Relaxed point defects in Ca2GeO4 (Pbam)

Each is one defect in a periodic cell, named by the atoms that it adds and removes. Nearby atoms may have rearranged, and its site needn't be the most stable one. Unless it was free, the lattice is the bulk crystal's, which may come from another functional.

Ge in place of one Ca atom (Ca23Ge13O48, charge +2), loosely relaxed in r2SCAN:
84
Lattice="5.6741 -9.3127 0 5.6741 9.3127 0 5.6741 0 9.3705" pbc="T T T"
O 7.609 -6.349 1.368
Ge 8.488 -4.604 1.477
O 6.361 -1.699 1.543
Ge 5.666 -0.007 1.535
O 10.775 1.701 1.465
O 6.455 7.627 1.533
O 3.573 -3.059 1.552
O 9.263 -2.924 1.557
Ge 11.334 -0.049 1.617
O 4.986 1.707 1.573
O 7.872 2.987 1.568
Ge 8.344 4.716 1.803
Ca 6.02 -6.241 3.037
O 9.632 -5.2 3.004
O 7.277 -4.177 3.033
O 10.109 -0.451 3.042
Ca 5.228 -2.95 3.132
Ca 10.883 -2.917 3.111
Ca 8.054 -1.665 3.087
O 4.444 -0.467 3.113
O 6.882 0.498 3.132
O 12.536 0.466 3.145
Ca 3.205 1.677 3.078
Ca 8.923 1.684 3.142
O 7.156 5.155 3.138
Ca 6.065 2.953 3.152
Ca 8.077 7.651 3.155
O 9.618 4.187 3.254
Ge 8.504 -4.686 4.519
O 7.732 -6.345 4.619
O 9.165 -2.978 4.64
Ge 5.692 0.039 4.638
O 6.35 -1.676 4.68
O 12.025 -1.676 4.683
Ge 11.366 0.038 4.725
O 4.921 1.707 4.693
O 10.596 1.707 4.671
O 7.733 2.968 4.744
O 9.165 6.335 4.723
Ge 8.503 4.627 4.842
O 9.618 -5.126 6.108
Ca 8.923 -7.628 6.222
O 7.156 -4.158 6.225
Ca 10.902 -2.951 6.231
Ca 8.077 -1.662 6.208
O 6.862 0.466 6.219
O 12.556 0.497 6.232
Ca 11.739 2.953 6.211
Ca 13.729 -1.665 6.277
O 10.118 -0.468 6.251
O 4.435 -0.45 6.322
Ca 8.879 1.677 6.285
Ca 6.021 3.071 6.326
O 7.276 5.136 6.329
Ca 10.883 6.397 6.253
O 9.632 4.112 6.357
Ge 8.345 -4.597 7.56
Ge 5.661 -0.048 7.748
O 9.247 -3.06 7.811
O 6.455 -1.686 7.83
O 12.035 -1.7 7.82
Ge 11.339 -0.008 7.828
O 10.66 1.707 7.791
O 13.546 2.987 7.795
O 9.263 6.388 7.806
O 10.773 -7.611 7.897
Ge 8.488 4.708 7.884
O 7.61 2.963 7.994
Ge 11.921 -6.791 9.365
O 10.719 -5.451 9.368
O 13.139 -4.006 9.366
Ca 11.021 -3.202 9.367
Ca 8.174 -1.718 9.367
Ca 13.785 -1.632 9.367
O 15.884 -0.465 9.368
O 10.131 -0.44 9.367
O 12.579 0.51 9.367
O 6.934 0.665 9.366
Ca 9.044 1.709 9.367
Ca 14.693 1.756 9.367
Ca 11.827 2.965 9.367
O 9.72 4.14 9.366
O 13.059 5.094 9.367
Ca 10.958 6.328 9.366

Ge in place of one Ca atom (Ca23Ge13O48, charge +3, atomic moments summing to 0.9 μB), loosely relaxed in r2SCAN:
84
Lattice="5.6741 -9.3127 0 5.6741 9.3127 0 5.6741 0 9.3705" pbc="T T T"
O 7.665 -6.405 1.382
O 10.795 1.752 1.396
Ge 8.489 -4.653 1.509
O 9.206 -2.952 1.528
O 7.903 2.995 1.538
O 6.425 7.624 1.537
O 3.556 -3.054 1.55
O 6.369 -1.69 1.556
Ge 5.672 0 1.553
Ge 11.319 -0.043 1.621
O 5.005 1.712 1.575
Ge 8.313 4.734 1.813
Ca 6.032 -6.248 3.032
O 9.642 -5.201 3.007
O 7.275 -4.204 3.032
O 10.07 -0.422 2.994
Ca 5.222 -2.966 3.138
Ca 10.858 -2.914 3.099
Ca 8.046 -1.664 3.094
O 4.444 -0.461 3.113
O 6.883 0.503 3.136
O 12.509 0.475 3.126
Ca 3.21 1.663 3.085
Ca 8.922 1.704 3.143
O 7.133 5.153 3.144
Ca 6.069 2.956 3.156
O 9.612 4.19 3.246
Ca 8.065 7.654 3.152
Ge 8.506 -4.692 4.524
O 7.738 -6.351 4.622
O 9.153 -2.98 4.641
Ge 5.692 0.048 4.629
O 6.329 -1.669 4.69
O 12.004 -1.669 4.673
Ge 11.366 0.048 4.735
O 4.923 1.71 4.699
O 10.597 1.71 4.664
O 7.738 2.962 4.742
O 9.153 6.333 4.722
Ge 8.505 4.621 4.838
O 9.612 -5.123 6.116
Ca 8.922 -7.608 6.221
O 7.133 -4.16 6.218
Ca 10.897 -2.966 6.226
Ca 8.065 -1.659 6.211
O 6.836 0.475 6.237
O 12.557 0.504 6.228
Ca 11.743 2.956 6.207
Ca 13.72 -1.663 6.269
O 10.118 -0.461 6.251
Ca 8.884 1.663 6.279
Ca 6.032 3.065 6.331
O 7.275 5.109 6.331
Ca 10.858 6.399 6.265
O 4.397 -0.422 6.369
O 9.642 4.112 6.355
Ge 8.314 -4.579 7.549
Ge 5.646 -0.043 7.742
O 9.23 -3.054 7.813
O 6.426 -1.688 7.826
O 12.043 -1.69 7.807
Ge 11.347 0 7.811
O 10.679 1.711 7.788
O 13.578 2.995 7.825
O 9.206 6.362 7.834
Ge 8.491 4.661 7.852
O 10.795 -7.561 7.967
O 7.666 2.908 7.981
Ge 12.026 -6.882 9.366
O 11.128 -5.285 9.365
O 13.045 -4.09 9.366
Ca 10.971 -3.009 9.367
Ca 8.126 -1.704 9.367
Ca 13.782 -1.618 9.367
O 10.146 -0.472 9.367
O 15.881 -0.457 9.367
O 12.577 0.502 9.367
O 6.982 0.615 9.366
Ca 14.632 1.642 9.367
Ca 9.098 1.666 9.367
Ca 11.827 2.989 9.367
O 9.688 4.139 9.366
O 13.037 5.109 9.367
Ca 10.939 6.321 9.367
